Relaxed surfaces of CV7Sc7HfO32 (Cm)

Miller indices refer to the conventional cell with roughly a = 13.5 Å, b = 13.5 Å, c = 9.0 Å, beta = 138.1°. A slab's termination, or an adsorbate's site, needn't be the most stable one. Unless it was free, the lattice is the bulk crystal's, which may come from another functional.

A (20-1) slab (2 C, 2 Hf, 64 O, 14 Sc and 14 V atoms), relaxed in r2SCAN with the first 40 atoms held:
96
Lattice="9.0508 0 0 -0.9545 9.0003 0 0 0 27.8045" pbc="T T F"
Hf 7.178 7.98 12.148
V 5.112 5.683 12.222
O 8.325 6.201 12.233
O 5.288 8.932 12.233
V 4.522 0.001 12.275
V 1.074 1.194 12.315
O 8.407 1.205 12.25
O 4.293 1.683 12.313
Sc 6.548 2.259 12.274
O 5.347 4.003 12.282
O 1.22 4.446 12.313
V -0.476 4.497 12.275
O 3.417 5.739 12.282
Sc 1.556 6.75 12.274
O 0.312 8.487 12.25
Sc 3.136 3.486 12.397
O 5.835 6.486 13.508
O 1.828 2.033 13.589
O 7.828 3.699 13.569
O 2.853 8.174 13.569
O 7.445 8.277 14.216
O 6.258 1.859 14.331
O 1.189 6.419 14.331
O 3.444 3.829 14.557
V 0.023 0.026 15.625
V 5.542 1.012 15.634
O 3.886 1.17 15.642
O 8.777 1.699 15.639
Sc 2.188 2.432 15.621
Sc 7.364 3.345 15.634
O 0.754 3.987 15.642
O 5.435 4.396 15.638
C 4.038 4.489 15.634
V 0.422 5.617 15.634
O 7.754 5.595 15.622
O 3.798 5.869 15.638
Sc 5.851 6.504 15.631
Sc 2.549 7.675 15.634
O 4.746 8.301 15.622
O 0.764 8.907 15.639
O 6.413 2.034 7.626
O 1.347 6.592 7.626
O 3.249 3.612 7.734
O 7.711 8.572 7.726
C 0.39 0.434 8.2
O 1.654 0.225 8.45
O 0.05 1.669 8.45
O 7.868 5.724 8.63
O 4.862 8.427 8.63
O 3.9 1.127 8.828
V 5.624 1.133 8.782
O 0.71 3.997 8.828
V 0.534 5.712 8.782
Sc 2.118 2.355 8.942
Sc 7.536 3.319 8.91
O 5.747 4.314 8.878
V 4.054 4.507 8.91
O 3.683 6.169 8.878
Sc 2.505 7.844 8.91
Sc 6.578 7.312 8.998
O 6.363 1.846 10.183
O 1.165 6.522 10.183
O 3.352 3.727 10.304
O 7.496 8.334 10.29
O 5.844 6.496 10.926
O 1.738 1.932 10.986
O 7.88 3.687 10.971
O 2.836 8.225 10.971
O 3.453 3.838 16.794
O 6.273 1.871 16.942
O 1.199 6.436 16.942
O 7.377 8.2 16.947
O 1.833 2.038 17.694
O 7.78 3.76 17.739
O 2.919 8.133 17.739
O 5.782 6.428 17.821
Hf 3.104 3.451 18.755
Sc 6.595 2.28 18.913
Sc 1.571 6.799 18.913
Sc 7.113 7.907 18.888
O 4.288 1.697 19.042
O 1.235 4.444 19.042
V 1.109 1.233 19.069
O 8.44 1.24 19.121
V 8.542 4.498 19.092
O 0.343 8.524 19.121
V 3.572 8.968 19.092
O 6.261 0.015 19.199
O 5.225 3.925 19.191
O 3.352 5.61 19.191
V 5.113 5.684 19.192
O -0.646 6.228 19.199
O 1.924 2.139 20.207
O 7.777 3.633 20.274
O 2.793 8.117 20.274
O 5.878 6.535 20.364

A (100) slab (3 C, 3 Hf, 96 O, 21 Sc and 21 V atoms), relaxed in r2SCAN with the first 50 atoms held:
144
Lattice="9.0377 0 0 0 13.4578 0 0 0 27.812" pbc="T T F"
Sc 8.488 0 11.316
Sc 3.188 6.729 11.998
Sc 7.481 3.358 12.251
Sc 7.481 10.1 12.251
Sc 2.795 0 12.419
O 2.782 4.706 12.436
O 2.782 8.752 12.436
O 7.156 1.298 12.623
O 2.679 2.106 12.58
O 7.155 5.444 12.577
O 7.155 8.014 12.577
O 2.679 11.352 12.58
O 7.156 12.16 12.623
O 5.23 3.41 12.818
O 0.541 6.729 12.823
O 5.23 10.047 12.818
O 0.747 0 13.104
O 0.3 3.409 13.262
V 2.01 3.443 13.31
O 0.3 10.049 13.262
V 2.01 10.015 13.31
O 4.657 0 13.429
V 6.382 0 13.394
O 4.784 6.729 13.364
V 6.441 6.729 13.467
C 0.954 0 14.484
O 7.153 3.346 14.549
V 5.461 3.368 14.496
V 0.914 6.729 14.515
V 5.461 10.09 14.496
O 7.153 10.112 14.549
O 2.386 0 14.596
O 2.606 6.729 14.665
O 2.233 3.409 15.007
O 2.233 10.049 15.007
O 6.614 0 15.058
O 0.378 1.101 15.13
O 0.378 12.357 15.13
O 6.632 6.729 15.158
O 4.694 2.042 15.284
O 4.755 4.663 15.336
O 0.224 5.389 15.302
O 0.224 8.069 15.302
O 4.755 8.795 15.336
O 4.694 11.416 15.284
Sc 0.035 3.238 15.505
Sc 0.035 10.22 15.505
Hf 4.259 0 15.64
Sc 4.438 6.729 15.814
Sc 8.176 0 16.496
O 6.659 2 7.838
O 6.693 4.735 7.804
O 6.693 8.723 7.804
O 6.659 11.458 7.838
O 1.986 5.355 7.874
O 1.986 8.103 7.874
O 2.221 1.378 7.98
O 2.221 12.08 7.98
Sc 6.936 0 8.144
Sc 2.427 3.372 8.117
Sc 2.427 10.086 8.117
Sc 6.719 6.729 8.236
O 8.914 0 8.425
O 4.835 0 8.461
O 0.276 3.291 8.451
O 0.276 10.166 8.451
V 6.104 3.385 8.624
V 6.104 10.072 8.624
V 1.551 0 8.723
O 4.366 3.437 8.651
V 1.432 6.729 8.698
O 4.366 10.021 8.651
O 4.803 6.729 8.786
O 8.714 6.729 8.882
V 4.963 0 10.113
V 0.466 3.341 10.081
O 2.207 3.403 10.132
C 5.012 6.729 10.1
V 0.466 10.117 10.081
O 2.207 10.055 10.132
O 6.745 0 10.163
O 6.494 6.729 10.247
O 6.323 3.385 10.36
O 1.734 6.729 10.39
O 6.323 10.072 10.36
O 1.617 0 10.479
O 4.282 1.367 10.845
O 8.747 4.685 10.834
O 4.481 5.624 10.757
O 4.481 7.834 10.757
O 8.747 8.772 10.834
O 4.282 12.091 10.845
O 8.76 2.04 10.887
O 8.76 11.418 10.887
Sc 4.175 3.532 10.977
Sc 4.175 9.926 10.977
Hf 8.389 6.729 11.139
Sc 3.354 3.37 16.722
Sc 3.354 10.087 16.722
O 7.813 2 16.946
O 7.813 11.458 16.946
O 7.65 4.621 17.013
Sc 7.775 6.729 16.961
O 7.65 8.837 17.013
O 3.103 1.303 17.052
O 3.103 12.154 17.052
O 3.205 5.401 17.15
O 3.205 8.056 17.15
O 5.44 0 17.486
O 1.198 3.359 17.513
O 1.198 10.099 17.513
O 5.568 6.729 17.643
O 5.23 3.29 17.693
O 0.751 6.729 17.724
O 5.23 10.168 17.693
V 6.993 3.282 17.751
V 6.993 10.176 17.751
O 0.675 0 17.85
V 2.401 0 17.925
V 2.474 6.729 17.91
C 5.344 6.729 18.958
O 7.678 6.729 18.999
V 5.721 0 19.208
V 1.338 3.371 19.244
V 1.338 10.087 19.244
O 7.442 0 19.396
O 3.041 3.418 19.397
O 7.108 3.369 19.411
O 3.041 10.04 19.397
O 7.108 10.089 19.411
O 2.566 0 19.549
O 5.198 5.612 19.559
O 2.538 6.729 19.562
O 5.198 7.845 19.559
Sc 5.031 3.5 19.683
Hf 0.337 6.729 19.732
Sc 5.031 9.958 19.683
Sc 0.319 0 19.827
O 5.145 1.432 19.936
O 5.145 12.026 19.936
O 0.718 1.991 19.996
O 0.668 4.744 20.046
O 0.668 8.714 20.046
O 0.718 11.467 19.996

A (22-1) slab (3 C, 3 Hf, 96 O, 21 Sc and 21 V atoms), relaxed in r2SCAN with the first 62 atoms held:
144
Lattice="9.507 0 0 -0.0067 12.106 0 0 0 28.7948" pbc="T T F"
O 0.9 4.116 11.735
O 8.512 7.976 11.737
O 5.682 0.984 11.788
O 8.589 1.925 11.777
O 0.87 10.169 11.761
O 3.779 11.022 11.783
O 1.458 0.481 12.256
O 3.287 2.757 12.253
O 6.208 3.409 12.317
O 7.99 5.582 12.284
O 1.392 6.534 12.319
O 3.239 8.634 12.327
O 6.169 9.328 12.281
O 8.018 11.601 12.297
Sc 2.435 4.691 13.12
Hf 7.007 7.419 13.119
V 2.402 1.591 13.154
V 7.127 4.441 13.238
V 7.058 10.509 13.172
Sc 7.186 1.357 13.296
V 2.288 7.644 13.265
Sc 2.252 10.744 13.299
O 3.298 0.479 14.099
O 1.461 2.58 14.104
O 8.027 3.313 14.139
O 6.171 5.581 14.099
O 1.385 8.809 14.149
O 7.967 9.429 14.082
O 6.18 11.6 14.131
O 3.232 6.532 14.162
O 3.836 4.112 14.638
O 0.916 4.968 14.644
O 8.468 7.021 14.583
O 5.621 7.974 14.622
O 5.664 1.924 14.696
O 3.767 10.165 14.703
O 8.712 0.897 14.824
O 0.742 11.251 14.812
C 9.474 0.01 15.587
Sc 9.463 2.776 15.577
V 4.72 3.02 15.584
Sc 4.711 6.04 15.59
V 9.464 6.013 15.58
V 4.712 9.073 15.588
Sc 9.466 9.406 15.585
Sc 4.717 12.093 15.58
O 0.771 0.885 16.393
O 8.691 11.25 16.367
O 3.753 1.92 16.49
O 5.618 4.113 16.515
O 8.526 4.967 16.537
O 0.916 7.035 16.541
O 3.823 7.976 16.53
O 5.641 10.166 16.488
O 1.41 3.273 17.035
O 6.199 6.532 17.01
O 8.028 8.807 17.007
O 3.224 11.632 17.037
O 6.14 0.479 17.072
O 7.987 2.578 17.08
O 3.259 5.545 17.05
O 1.442 9.459 17.07
O 1.384 9.794 7.295
O 1.696 3.082 7.403
O 6.365 0.439 7.495
O 7.731 3.021 7.51
O 3.102 5.748 7.496
O 6.341 6.348 7.481
O 7.599 9.094 7.49
O 3.064 12.026 7.468
V 2.326 4.454 8.252
V 7.067 7.659 8.298
V 2.353 10.619 8.26
V 7.081 1.723 8.355
Sc 7.136 10.858 8.518
Hf 2.392 1.47 8.602
Sc 6.951 4.761 8.704
Sc 2.564 7.303 8.842
O 3.279 9.328 9.104
O 3.336 3.439 9.216
O 8.126 6.582 9.23
O 8.114 0.594 9.268
O 1.371 5.471 9.29
O 1.435 11.723 9.316
O 6.067 2.717 9.356
O 6.03 8.389 9.386
O 0.89 1.986 9.894
O 0.916 7.986 9.926
O 8.577 10.208 9.907
O 5.63 10.957 9.891
O 3.81 1.109 9.965
O 8.488 4.159 9.993
O 5.515 5.211 10.119
O 3.902 6.898 10.171
Sc 9.475 0.023 10.815
Sc 9.45 6.06 10.799
Sc 4.675 8.9 10.816
V 9.472 9.089 10.832
V 9.451 3.056 10.856
Sc 4.715 3.306 10.85
C 4.739 6.039 10.942
V 4.735 12.066 10.867
O 3.976 5.162 11.676
O 5.496 6.934 11.686
Hf 2.218 1.346 17.921
V 2.336 4.42 17.94
V 7.104 7.678 17.916
Sc 7.214 10.756 17.944
V 7.061 1.557 18.028
V 2.353 10.504 18.003
Sc 7.013 4.657 18.104
Sc 2.404 7.425 18.09
O 8.184 0.496 18.774
O 3.256 3.274 18.827
O 8.037 6.592 18.846
O 6.169 8.773 18.835
O 1.259 11.597 18.765
O 6.173 2.731 18.921
O 1.405 5.485 18.872
O 3.261 9.378 18.901
O 3.468 0.564 19.339
O 5.984 11.619 19.411
O 0.97 1.99 19.473
O 5.569 5.217 19.463
O 3.845 6.887 19.466
O 8.465 10.107 19.539
O 8.44 4.118 19.583
O 0.981 7.972 19.562
Sc 4.737 3.393 20.292
C 4.705 6.044 20.3
Sc 9.455 6.048 20.264
Sc 4.702 8.685 20.283
Sc 9.436 12.057 20.264
V 4.717 0.006 20.406
V 9.464 3.025 20.492
V 9.474 9.048 20.506
O 4.013 5.117 21.01
O 5.39 6.964 21.027
O 5.018 1.503 21.223
O 4.369 10.608 21.184
O 8.793 1.706 21.329
O 0.674 10.348 21.341
O 0.667 4.284 21.36
O 8.776 7.758 21.363
